Relaxed surfaces of SrVO3 (Pm-3m)

Miller indices refer to the conventional cell with roughly a = 3.8 Å. A slab's termination, or an adsorbate's site, needn't be the most stable one. Unless it was free, the lattice is the bulk crystal's, which may come from another functional.

A (210) slab with H added as an adsorbate (1 H, 30 O, 10 Sr and 10 V atoms, net moment 11 μB), relaxed in RPBE with the first 32 atoms held:
51
Lattice="7.7878 0 0 0 8.7071 0 0 0 24.1071" pbc="T T F"
O 6.563 7.393 5.909
O 1.2 0.338 6.374
Sr 7.625 5.05 6.532
O 3.876 8.161 6.897
V 5.599 7.617 7.25
O 5.981 3.405 7.336
V 2.1 8.036 7.336
O 1.816 3.527 7.37
O 1.539 6.416 7.691
Sr 3.962 2.12 7.855
Sr 0.005 1.84 8.177
O 5.752 6.113 8.159
O 6.039 0.054 8.623
O 1.996 0.033 8.978
V 1.945 4.226 9.044
V 5.81 4.308 9.058
O 3.854 4.362 9.051
O 7.785 4.443 9.092
O 1.947 2.612 9.933
O 5.841 2.612 9.933
Sr 0 6.966 9.933
Sr 3.894 6.966 9.933
O 0 0.871 10.804
V 1.947 0.871 10.804
O 3.894 0.871 10.804
V 5.841 0.871 10.804
O 1.947 5.224 10.804
O 5.841 5.224 10.804
Sr 0 3.483 11.674
Sr 3.894 3.483 11.674
O 1.947 7.836 11.674
O 5.841 7.836 11.674
V 5.835 6.095 12.515
O 5.873 1.741 12.627
V 1.885 6.14 12.587
O 3.91 6.063 12.585
O 7.749 6.063 12.596
O 2.065 1.644 12.967
O 1.959 4.305 13.412
Sr 0.105 8.535 13.437
Sr 3.889 8.631 13.427
O 5.557 4.204 13.815
V 5.964 2.522 14.25
O 2.036 7.053 14.259
V 1.661 2.825 14.409
O 5.739 7.061 14.471
O 7.71 2.249 14.715
Sr 3.6 5.356 15.082
H 6.37 6.619 15.06
O 4.914 1.656 15.193
O 2.501 3.206 15.812

A (210) slab (30 O, 10 Sr and 10 V atoms, net moment 9.9 μB), relaxed in RPBE with the first 32 atoms held:
50
Lattice="7.7878 0 0 0 8.7071 0 0 0 24.1071" pbc="T T F"
O 6.563 7.393 5.909
O 1.2 0.338 6.374
Sr 7.625 5.05 6.532
O 3.876 8.161 6.897
V 5.599 7.617 7.25
O 5.981 3.405 7.336
V 2.1 8.036 7.336
O 1.816 3.527 7.37
O 1.539 6.416 7.691
Sr 3.962 2.12 7.855
Sr 0.005 1.84 8.177
O 5.752 6.113 8.159
O 6.039 0.054 8.623
O 1.996 0.033 8.978
V 1.945 4.226 9.044
V 5.81 4.308 9.058
O 3.854 4.362 9.051
O 7.785 4.443 9.092
O 1.947 2.612 9.933
O 5.841 2.612 9.933
Sr 0 6.966 9.933
Sr 3.894 6.966 9.933
O 0 0.871 10.804
V 1.947 0.871 10.804
O 3.894 0.871 10.804
V 5.841 0.871 10.804
O 1.947 5.224 10.804
O 5.841 5.224 10.804
Sr 0 3.483 11.674
Sr 3.894 3.483 11.674
O 1.947 7.836 11.674
O 5.841 7.836 11.674
O 3.892 6.007 12.511
V 1.919 6.141 12.547
O 5.889 1.709 12.629
O 7.747 6.088 12.554
V 5.84 6.22 12.564
O 2.149 1.69 12.989
O 1.857 4.338 13.449
Sr 3.903 8.614 13.435
Sr 0.071 8.33 13.75
O 5.441 4.041 13.909
O 5.71 6.925 14.235
V 5.998 2.42 14.27
O 2.091 7.044 14.27
V 1.706 2.835 14.361
O 7.771 2.291 14.712
Sr 3.732 5.4 15.075
O 5.095 1.416 15.237
O 2.666 3.066 15.704

A (210) slab with O added as an adsorbate (31 O, 10 Sr and 10 V atoms, net moment 6.3 μB), relaxed in RPBE with the first 32 atoms held:
51
Lattice="7.7878 0 0 0 8.7071 0 0 0 24.1071" pbc="T T F"
O 6.563 7.393 5.909
O 1.2 0.338 6.374
Sr 7.625 5.05 6.532
O 3.876 8.161 6.897
V 5.599 7.617 7.25
O 5.981 3.405 7.336
V 2.1 8.036 7.336
O 1.816 3.527 7.37
O 1.539 6.416 7.691
Sr 3.962 2.12 7.855
Sr 0.005 1.84 8.177
O 5.752 6.113 8.159
O 6.039 0.054 8.623
O 1.996 0.033 8.978
V 1.945 4.226 9.044
V 5.81 4.308 9.058
O 3.854 4.362 9.051
O 7.785 4.443 9.092
O 1.947 2.612 9.933
O 5.841 2.612 9.933
Sr 0 6.966 9.933
Sr 3.894 6.966 9.933
O 0 0.871 10.804
V 1.947 0.871 10.804
O 3.894 0.871 10.804
V 5.841 0.871 10.804
O 1.947 5.224 10.804
O 5.841 5.224 10.804
Sr 0 3.483 11.674
Sr 3.894 3.483 11.674
O 1.947 7.836 11.674
O 5.841 7.836 11.674
O 1.9 1.635 12.387
O 3.889 6.041 12.508
O 0.039 6.114 12.566
V 1.95 6.198 12.552
V 5.866 6.237 12.628
O 5.707 1.687 12.939
Sr 3.788 0.025 13.448
O 5.879 4.354 13.492
O 2.28 4.003 13.681
Sr 0.166 8.558 13.658
O 2.086 6.977 14.219
O 5.712 7.048 14.22
V 6.03 2.834 14.295
O 7.719 2.478 14.756
V 1.731 2.926 14.999
O 2.451 1.407 15.105
Sr 3.775 5.384 15.163
O 4.965 2.848 15.546
O 2.067 3.84 16.344

A (210) slab with O added as an adsorbate (31 O, 10 Sr and 10 V atoms, net moment 7.7 μB), relaxed in RPBE with the first 32 atoms held:
51
Lattice="7.7878 0 0 0 8.7071 0 0 0 24.1071" pbc="T T F"
O 6.563 7.393 5.909
O 1.2 0.338 6.374
Sr 7.625 5.05 6.532
O 3.876 8.161 6.897
V 5.599 7.617 7.25
O 5.981 3.405 7.336
V 2.1 8.036 7.336
O 1.816 3.527 7.37
O 1.539 6.416 7.691
Sr 3.962 2.12 7.855
Sr 0.005 1.84 8.177
O 5.752 6.113 8.159
O 6.039 0.054 8.623
O 1.996 0.033 8.978
V 1.945 4.226 9.044
V 5.81 4.308 9.058
O 3.854 4.362 9.051
O 7.785 4.443 9.092
O 1.947 2.612 9.933
O 5.841 2.612 9.933
Sr 0 6.966 9.933
Sr 3.894 6.966 9.933
O 0 0.871 10.804
V 1.947 0.871 10.804
O 3.894 0.871 10.804
V 5.841 0.871 10.804
O 1.947 5.224 10.804
O 5.841 5.224 10.804
Sr 0 3.483 11.674
Sr 3.894 3.483 11.674
O 1.947 7.836 11.674
O 5.841 7.836 11.674
O 1.986 1.653 12.472
O 3.888 6.001 12.503
O 7.751 6.145 12.553
V 1.907 6.16 12.604
V 5.831 6.267 12.606
O 5.913 1.691 12.681
Sr 3.824 0.049 13.389
O 1.802 4.423 13.642
Sr 0.177 8.567 13.579
O 5.5 4.124 13.782
O 5.669 7.03 14.188
O 2.135 7.123 14.206
V 5.961 2.517 14.256
O 7.688 2.309 14.781
Sr 3.805 5.453 15.141
O 4.83 1.726 15.171
V 1.01 3.842 15.181
O 7.785 4.963 15.781
O 2.321 3.721 16.218

A (210) slab with O added as an adsorbate (31 O, 10 Sr and 10 V atoms, net moment 6.5 μB), relaxed in RPBE with the first 32 atoms held:
51
Lattice="7.7878 0 0 0 8.7071 0 0 0 24.1071" pbc="T T F"
O 6.563 7.393 5.909
O 1.2 0.338 6.374
Sr 7.625 5.05 6.532
O 3.876 8.161 6.897
V 5.599 7.617 7.25
O 5.981 3.405 7.336
V 2.1 8.036 7.336
O 1.816 3.527 7.37
O 1.539 6.416 7.691
Sr 3.962 2.12 7.855
Sr 0.005 1.84 8.177
O 5.752 6.113 8.159
O 6.039 0.054 8.623
O 1.996 0.033 8.978
V 1.945 4.226 9.044
V 5.81 4.308 9.058
O 3.854 4.362 9.051
O 7.785 4.443 9.092
O 1.947 2.612 9.933
O 5.841 2.612 9.933
Sr 0 6.966 9.933
Sr 3.894 6.966 9.933
O 0 0.871 10.804
V 1.947 0.871 10.804
O 3.894 0.871 10.804
V 5.841 0.871 10.804
O 1.947 5.224 10.804
O 5.841 5.224 10.804
Sr 0 3.483 11.674
Sr 3.894 3.483 11.674
O 1.947 7.836 11.674
O 5.841 7.836 11.674
O 1.944 1.679 12.366
O 3.912 6.003 12.587
O 7.783 6.142 12.581
V 1.873 6.162 12.608
V 5.876 6.254 12.633
O 5.991 1.712 12.712
Sr 3.772 8.696 13.258
O 1.895 4.249 13.59
O 5.855 4.302 13.8
Sr 0.06 8.604 13.942
V 5.641 2.619 14.211
O 2.084 7.103 14.239
O 5.728 7.144 14.228
O 3.876 2.314 14.328
V 2.254 3.048 14.867
O 1.261 1.746 15.167
Sr 3.882 5.78 15.181
O 6.394 1.939 15.494
O 2.647 3.916 16.241

A (210) slab with O added as an adsorbate (31 O, 10 Sr and 10 V atoms, net moment 7.9 μB), relaxed in RPBE with the first 32 atoms held:
51
Lattice="7.7878 0 0 0 8.7071 0 0 0 24.1071" pbc="T T F"
O 6.563 7.393 5.909
O 1.2 0.338 6.374
Sr 7.625 5.05 6.532
O 3.876 8.161 6.897
V 5.599 7.617 7.25
O 5.981 3.405 7.336
V 2.1 8.036 7.336
O 1.816 3.527 7.37
O 1.539 6.416 7.691
Sr 3.962 2.12 7.855
Sr 0.005 1.84 8.177
O 5.752 6.113 8.159
O 6.039 0.054 8.623
O 1.996 0.033 8.978
V 1.945 4.226 9.044
V 5.81 4.308 9.058
O 3.854 4.362 9.051
O 7.785 4.443 9.092
O 1.947 2.612 9.933
O 5.841 2.612 9.933
Sr 0 6.966 9.933
Sr 3.894 6.966 9.933
O 0 0.871 10.804
V 1.947 0.871 10.804
O 3.894 0.871 10.804
V 5.841 0.871 10.804
O 1.947 5.224 10.804
O 5.841 5.224 10.804
Sr 0 3.483 11.674
Sr 3.894 3.483 11.674
O 1.947 7.836 11.674
O 5.841 7.836 11.674
O 3.865 6.042 12.392
O 1.954 1.861 12.531
V 2.023 6.261 12.484
V 5.962 6.009 12.588
O 0.051 6.079 12.597
O 5.578 1.813 12.908
O 5.773 4.42 13.279
Sr 4.103 8.534 13.459
V 1.771 2.21 14.237
O 2.177 6.506 14.262
O 5.71 6.872 14.254
O 0.124 2.897 14.365
O 2.872 3.451 14.441
V 6.201 2.272 14.579
Sr 0.122 7.703 14.671
O 2.082 0.776 15.085
Sr 4.235 5.232 15.157
O 6.365 0.774 15.312
O 5.396 3.184 15.731

A (210) slab with Cl added as an adsorbate (1 Cl, 30 O, 10 Sr and 10 V atoms, net moment 8.9 μB), relaxed in RPBE with the first 32 atoms held:
51
Lattice="7.7878 0 0 0 8.7071 0 0 0 24.1071" pbc="T T F"
O 6.563 7.393 5.909
O 1.2 0.338 6.374
Sr 7.625 5.05 6.532
O 3.876 8.161 6.897
V 5.599 7.617 7.25
O 5.981 3.405 7.336
V 2.1 8.036 7.336
O 1.816 3.527 7.37
O 1.539 6.416 7.691
Sr 3.962 2.12 7.855
Sr 0.005 1.84 8.177
O 5.752 6.113 8.159
O 6.039 0.054 8.623
O 1.996 0.033 8.978
V 1.945 4.226 9.044
V 5.81 4.308 9.058
O 3.854 4.362 9.051
O 7.785 4.443 9.092
O 1.947 2.612 9.933
O 5.841 2.612 9.933
Sr 0 6.966 9.933
Sr 3.894 6.966 9.933
O 0 0.871 10.804
V 1.947 0.871 10.804
O 3.894 0.871 10.804
V 5.841 0.871 10.804
O 1.947 5.224 10.804
O 5.841 5.224 10.804
Sr 0 3.483 11.674
Sr 3.894 3.483 11.674
O 1.947 7.836 11.674
O 5.841 7.836 11.674
O 3.903 6.041 12.337
V 5.847 6.228 12.479
V 1.97 6.27 12.508
O 1.98 1.777 12.563
O 0.046 5.986 12.676
O 5.68 1.994 12.768
Sr 3.974 8.523 13.606
O 2.682 3.882 13.992
V 1.84 2.397 14.189
O 2.24 6.804 14.216
O 5.615 6.41 14.282
O 0.088 2.832 14.358
V 6.221 2.118 14.487
O 6.209 0.544 15.112
Sr 0.022 7.159 15.148
O 2.504 1.25 15.201
O 5.262 3.179 15.339
Sr 3.783 5.249 15.587
Cl 1.442 5.804 17.284

A (210) slab (30 O, 10 Sr and 10 V atoms, net moment 10 μB), relaxed in RPBE with the first 32 atoms held:
50
Lattice="7.7878 0 0 0 8.7071 0 0 0 24.1071" pbc="T T F"
O 6.563 7.393 5.909
O 1.2 0.338 6.374
Sr 7.625 5.05 6.532
O 3.876 8.161 6.897
V 5.599 7.617 7.25
O 5.981 3.405 7.336
V 2.1 8.036 7.336
O 1.816 3.527 7.37
O 1.539 6.416 7.691
Sr 3.962 2.12 7.855
Sr 0.005 1.84 8.177
O 5.752 6.113 8.159
O 6.039 0.054 8.623
O 1.996 0.033 8.978
V 1.945 4.226 9.044
V 5.81 4.308 9.058
O 3.854 4.362 9.051
O 7.785 4.443 9.092
O 1.947 2.612 9.933
O 5.841 2.612 9.933
Sr 0 6.966 9.933
Sr 3.894 6.966 9.933
O 0 0.871 10.804
V 1.947 0.871 10.804
O 3.894 0.871 10.804
V 5.841 0.871 10.804
O 1.947 5.224 10.804
O 5.841 5.224 10.804
Sr 0 3.483 11.674
Sr 3.894 3.483 11.674
O 1.947 7.836 11.674
O 5.841 7.836 11.674
O 2.005 1.836 12.545
O 3.926 5.938 12.495
V 1.972 6.237 12.51
V 5.89 6.228 12.475
O 0.035 6.009 12.632
O 5.547 2.059 12.889
Sr 3.972 8.593 13.522
V 1.773 2.303 14.242
O 0.053 2.839 14.311
O 2.764 3.678 14.331
O 2.179 6.723 14.296
O 5.731 6.659 14.277
V 6.146 2.282 14.6
Sr 0.063 7.781 14.636
O 2.126 0.91 15.154
O 6.065 0.725 15.283
Sr 3.989 5.417 15.299
O 5.399 3.468 15.526

A (210) slab with OH added as an adsorbate (1 H, 31 O, 10 Sr and 10 V atoms, net moment 8.9 μB), relaxed in RPBE with the first 32 atoms held:
52
Lattice="7.7878 0 0 0 8.7071 0 0 0 24.1071" pbc="T T F"
O 6.563 7.393 5.909
O 1.2 0.338 6.374
Sr 7.625 5.05 6.532
O 3.876 8.161 6.897
V 5.599 7.617 7.25
O 5.981 3.405 7.336
V 2.1 8.036 7.336
O 1.816 3.527 7.37
O 1.539 6.416 7.691
Sr 3.962 2.12 7.855
Sr 0.005 1.84 8.177
O 5.752 6.113 8.159
O 6.039 0.054 8.623
O 1.996 0.033 8.978
V 1.945 4.226 9.044
V 5.81 4.308 9.058
O 3.854 4.362 9.051
O 7.785 4.443 9.092
O 1.947 2.612 9.933
O 5.841 2.612 9.933
Sr 0 6.966 9.933
Sr 3.894 6.966 9.933
O 0 0.871 10.804
V 1.947 0.871 10.804
O 3.894 0.871 10.804
V 5.841 0.871 10.804
O 1.947 5.224 10.804
O 5.841 5.224 10.804
Sr 0 3.483 11.674
Sr 3.894 3.483 11.674
O 1.947 7.836 11.674
O 5.841 7.836 11.674
O 3.865 6.069 12.465
O 1.967 1.717 12.646
O 0.066 6.063 12.566
V 5.88 6.052 12.559
V 1.974 6.281 12.582
O 5.733 1.732 12.717
O 5.775 4.285 13.33
Sr 4.024 8.668 13.524
O 2.453 4.092 13.852
Sr 7.651 8.347 13.861
V 1.815 2.513 14.209
O 5.732 6.864 14.202
O 2.087 6.968 14.234
V 6.004 2.709 14.399
O 0.084 2.626 14.486
Sr 4.091 5.375 15.102
O 5.873 0.812 15.201
O 2.655 1.58 15.297
O 5.271 3.347 15.77
H 5.657 0.95 16.135

A (210) slab with OH added as an adsorbate (1 H, 31 O, 10 Sr and 10 V atoms, net moment 6.8 μB), relaxed in RPBE with the first 32 atoms held:
52
Lattice="7.7878 0 0 0 8.7071 0 0 0 24.1071" pbc="T T F"
O 6.563 7.393 5.909
O 1.2 0.338 6.374
Sr 7.625 5.05 6.532
O 3.876 8.161 6.897
V 5.599 7.617 7.25
O 5.981 3.405 7.336
V 2.1 8.036 7.336
O 1.816 3.527 7.37
O 1.539 6.416 7.691
Sr 3.962 2.12 7.855
Sr 0.005 1.84 8.177
O 5.752 6.113 8.159
O 6.039 0.054 8.623
O 1.996 0.033 8.978
V 1.945 4.226 9.044
V 5.81 4.308 9.058
O 3.854 4.362 9.051
O 7.785 4.443 9.092
O 1.947 2.612 9.933
O 5.841 2.612 9.933
Sr 0 6.966 9.933
Sr 3.894 6.966 9.933
O 0 0.871 10.804
V 1.947 0.871 10.804
O 3.894 0.871 10.804
V 5.841 0.871 10.804
O 1.947 5.224 10.804
O 5.841 5.224 10.804
Sr 0 3.483 11.674
Sr 3.894 3.483 11.674
O 1.947 7.836 11.674
O 5.841 7.836 11.674
O 3.858 6.092 12.467
O 5.856 1.73 12.561
O 0.045 6.054 12.582
V 5.811 6.095 12.558
V 1.934 6.275 12.623
O 2.024 1.753 12.654
Sr 3.952 0.019 13.485
O 5.581 4.204 13.479
Sr 7.586 8.461 13.687
O 2.289 4.239 13.815
V 1.806 2.615 14.215
O 5.71 6.942 14.198
O 2.069 7.048 14.22
O 0.056 2.48 14.445
V 6.021 2.637 14.426
O 5.509 1.19 15.114
Sr 4.09 5.412 15.132
O 2.697 1.805 15.344
O 5.587 3.704 16.082
H 5.459 3.063 16.797

A (210) slab (30 O, 10 Sr and 10 V atoms, net moment 7.9 μB), relaxed in RPBE with the first 32 atoms held:
50
Lattice="7.7878 0 0 0 8.7071 0 0 0 24.1071" pbc="T T F"
O 6.563 7.393 5.909
O 1.2 0.338 6.374
Sr 7.625 5.05 6.532
O 3.876 8.161 6.897
V 5.599 7.617 7.25
O 5.981 3.405 7.336
V 2.1 8.036 7.336
O 1.816 3.527 7.37
O 1.539 6.416 7.691
Sr 3.962 2.12 7.855
Sr 0.005 1.84 8.177
O 5.752 6.113 8.159
O 6.039 0.054 8.623
O 1.996 0.033 8.978
V 1.945 4.226 9.044
V 5.81 4.308 9.058
O 3.854 4.362 9.051
O 7.785 4.443 9.092
O 1.947 2.612 9.933
O 5.841 2.612 9.933
Sr 0 6.966 9.933
Sr 3.894 6.966 9.933
O 0 0.871 10.804
V 1.947 0.871 10.804
O 3.894 0.871 10.804
V 5.841 0.871 10.804
O 1.947 5.224 10.804
O 5.841 5.224 10.804
Sr 0 3.483 11.674
Sr 3.894 3.483 11.674
O 1.947 7.836 11.674
O 5.841 7.836 11.674
O 3.879 6.008 12.513
V 1.906 6.169 12.545
O 5.89 1.709 12.617
O 7.753 6.096 12.556
V 5.833 6.202 12.569
O 2.127 1.694 12.95
Sr 3.915 8.625 13.436
O 1.842 4.339 13.482
Sr 0.035 8.35 13.741
O 5.464 4.073 13.861
O 5.696 6.929 14.24
V 6.001 2.437 14.268
V 1.708 2.825 14.335
O 2.084 7.05 14.261
O 0.007 2.291 14.685
Sr 3.75 5.402 15.054
O 5.132 1.41 15.242
O 2.699 2.956 15.663

A (210) slab with N added as an adsorbate (1 N, 30 O, 10 Sr and 10 V atoms, net moment 7 μB), relaxed in RPBE with the first 32 atoms held:
51
Lattice="7.7878 0 0 0 8.7071 0 0 0 24.1071" pbc="T T F"
O 6.563 7.393 5.909
O 1.2 0.338 6.374
Sr 7.625 5.05 6.532
O 3.876 8.161 6.897
V 5.599 7.617 7.25
O 5.981 3.405 7.336
V 2.1 8.036 7.336
O 1.816 3.527 7.37
O 1.539 6.416 7.691
Sr 3.962 2.12 7.855
Sr 0.005 1.84 8.177
O 5.752 6.113 8.159
O 6.039 0.054 8.623
O 1.996 0.033 8.978
V 1.945 4.226 9.044
V 5.81 4.308 9.058
O 3.854 4.362 9.051
O 7.785 4.443 9.092
O 1.947 2.612 9.933
O 5.841 2.612 9.933
Sr 0 6.966 9.933
Sr 3.894 6.966 9.933
O 0 0.871 10.804
V 1.947 0.871 10.804
O 3.894 0.871 10.804
V 5.841 0.871 10.804
O 1.947 5.224 10.804
O 5.841 5.224 10.804
Sr 0 3.483 11.674
Sr 3.894 3.483 11.674
O 1.947 7.836 11.674
O 5.841 7.836 11.674
O 3.931 6.075 12.381
O 5.818 1.83 12.498
V 5.697 6.276 12.489
V 1.756 6.037 12.614
O 7.758 6.082 12.568
O 2.112 1.871 12.713
O 2.035 4.457 13.232
Sr 3.506 8.659 13.548
V 5.977 2.179 14.207
O 5.674 6.427 14.243
O 2.05 6.834 14.235
O 7.564 2.913 14.332
O 4.79 3.358 14.379
V 1.556 2.301 14.567
Sr 7.665 7.756 14.809
O 5.695 0.736 15.056
N 1.556 0.796 15.23
Sr 3.521 5.17 15.207
O 2.242 3.305 15.779

A (210) slab with N added as an adsorbate (1 N, 30 O, 10 Sr and 10 V atoms, net moment 6.4 μB), relaxed in RPBE with the first 32 atoms held:
51
Lattice="7.7878 0 0 0 8.7071 0 0 0 24.1071" pbc="T T F"
O 6.563 7.393 5.909
O 1.2 0.338 6.374
Sr 7.625 5.05 6.532
O 3.876 8.161 6.897
V 5.599 7.617 7.25
O 5.981 3.405 7.336
V 2.1 8.036 7.336
O 1.816 3.527 7.37
O 1.539 6.416 7.691
Sr 3.962 2.12 7.855
Sr 0.005 1.84 8.177
O 5.752 6.113 8.159
O 6.039 0.054 8.623
O 1.996 0.033 8.978
V 1.945 4.226 9.044
V 5.81 4.308 9.058
O 3.854 4.362 9.051
O 7.785 4.443 9.092
O 1.947 2.612 9.933
O 5.841 2.612 9.933
Sr 0 6.966 9.933
Sr 3.894 6.966 9.933
O 0 0.871 10.804
V 1.947 0.871 10.804
O 3.894 0.871 10.804
V 5.841 0.871 10.804
O 1.947 5.224 10.804
O 5.841 5.224 10.804
Sr 0 3.483 11.674
Sr 3.894 3.483 11.674
O 1.947 7.836 11.674
O 5.841 7.836 11.674
O 5.807 1.733 12.302
O 3.818 5.92 12.507
O 0.048 6.106 12.532
V 2.01 6.309 12.537
O 1.875 1.946 12.566
V 5.973 6.089 12.574
O 5.943 4.258 13.475
Sr 4.465 0.281 13.748
O 5.714 6.941 14.233
V 1.961 2.294 14.299
O 2.026 6.556 14.268
O 3.466 3.076 14.39
O 0.641 3.36 14.713
Sr 0.041 8.031 14.717
V 6.532 3.132 14.899
O 6.311 1.345 15.013
O 2.062 0.805 15.102
Sr 4.174 5.293 15.151
N 5.982 3.874 16.23

A (210) slab with C added as an adsorbate (1 C, 30 O, 10 Sr and 10 V atoms, net moment 7.9 μB), relaxed in RPBE with the first 32 atoms held:
51
Lattice="7.7878 0 0 0 8.7071 0 0 0 24.1071" pbc="T T F"
O 6.563 7.393 5.909
O 1.2 0.338 6.374
Sr 7.625 5.05 6.532
O 3.876 8.161 6.897
V 5.599 7.617 7.25
O 5.981 3.405 7.336
V 2.1 8.036 7.336
O 1.816 3.527 7.37
O 1.539 6.416 7.691
Sr 3.962 2.12 7.855
Sr 0.005 1.84 8.177
O 5.752 6.113 8.159
O 6.039 0.054 8.623
O 1.996 0.033 8.978
V 1.945 4.226 9.044
V 5.81 4.308 9.058
O 3.854 4.362 9.051
O 7.785 4.443 9.092
O 1.947 2.612 9.933
O 5.841 2.612 9.933
Sr 0 6.966 9.933
Sr 3.894 6.966 9.933
O 0 0.871 10.804
V 1.947 0.871 10.804
O 3.894 0.871 10.804
V 5.841 0.871 10.804
O 1.947 5.224 10.804
O 5.841 5.224 10.804
Sr 0 3.483 11.674
Sr 3.894 3.483 11.674
O 1.947 7.836 11.674
O 5.841 7.836 11.674
O 5.816 1.748 12.536
O 3.884 6.061 12.477
O 7.762 6.096 12.539
V 1.879 6.161 12.577
V 5.809 6.164 12.595
O 2.189 1.717 12.905
O 1.898 4.325 13.384
Sr 3.932 8.654 13.394
O 5.51 4.218 13.699
Sr 7.774 8.405 13.736
V 5.946 2.532 14.224
O 2.069 6.988 14.198
O 5.714 6.95 14.214
V 1.84 2.806 14.364
C 7.727 2.384 14.802
O 5.059 1.447 15.124
Sr 3.797 5.426 15.067
O 0.752 1.472 15.361
O 2.81 3.281 15.648

A (210) slab with C added as an adsorbate (1 C, 30 O, 10 Sr and 10 V atoms, net moment 7.9 μB), relaxed in RPBE with the first 32 atoms held:
51
Lattice="7.7878 0 0 0 8.7071 0 0 0 24.1071" pbc="T T F"
O 6.563 7.393 5.909
O 1.2 0.338 6.374
Sr 7.625 5.05 6.532
O 3.876 8.161 6.897
V 5.599 7.617 7.25
O 5.981 3.405 7.336
V 2.1 8.036 7.336
O 1.816 3.527 7.37
O 1.539 6.416 7.691
Sr 3.962 2.12 7.855
Sr 0.005 1.84 8.177
O 5.752 6.113 8.159
O 6.039 0.054 8.623
O 1.996 0.033 8.978
V 1.945 4.226 9.044
V 5.81 4.308 9.058
O 3.854 4.362 9.051
O 7.785 4.443 9.092
O 1.947 2.612 9.933
O 5.841 2.612 9.933
Sr 0 6.966 9.933
Sr 3.894 6.966 9.933
O 0 0.871 10.804
V 1.947 0.871 10.804
O 3.894 0.871 10.804
V 5.841 0.871 10.804
O 1.947 5.224 10.804
O 5.841 5.224 10.804
Sr 0 3.483 11.674
Sr 3.894 3.483 11.674
O 1.947 7.836 11.674
O 5.841 7.836 11.674
O 3.905 6.028 12.494
O 5.842 1.753 12.606
V 1.918 6.121 12.572
O 7.746 6.07 12.575
V 5.827 6.237 12.562
O 2.08 1.69 12.844
Sr 3.863 8.643 13.41
O 1.957 4.373 13.502
Sr 0.055 8.321 13.774
O 5.385 4.031 14.004
O 5.702 6.931 14.226
V 5.962 2.416 14.269
V 1.689 2.778 14.284
O 2.081 7.074 14.259
O 7.708 2.284 14.643
Sr 3.722 5.462 15.112
O 5.056 1.356 15.185
C 2.538 2.973 15.949
O 3.152 3.301 16.937
